Relaxed crystal structures

Ba2Ag2Sn (C2/c), relaxed in r2SCAN:
{"group": "C2/c", "cell": {"a": 10.956, "b": 6.339, "c": 9.229, "beta": 104.94}, "sites": [["Ba", "8f", 0.1494, 0.1482, 0.1502], ["Ag", "8f", 0.1369, 0.3661, 0.4938], ["Sn", "4e", 0, 0.6599, 0.25]]}

Mg2HgTe3 (P3m1), relaxed in r2SCAN:
{"group": "P3m1", "cell": {"a": 4.607, "c": 11.189}, "sites": [["Hg", "1a", 0, 0, 0], ["Te", "1a", 0, 0, 0.2543], ["Mg", "1b", "1/3", "2/3", 0.3318], ["Te", "1b", "1/3", "2/3", 0.5827], ["Mg", "1c", "2/3", "1/3", 0.6621], ["Te", "1c", "2/3", "1/3", 0.9122]]}
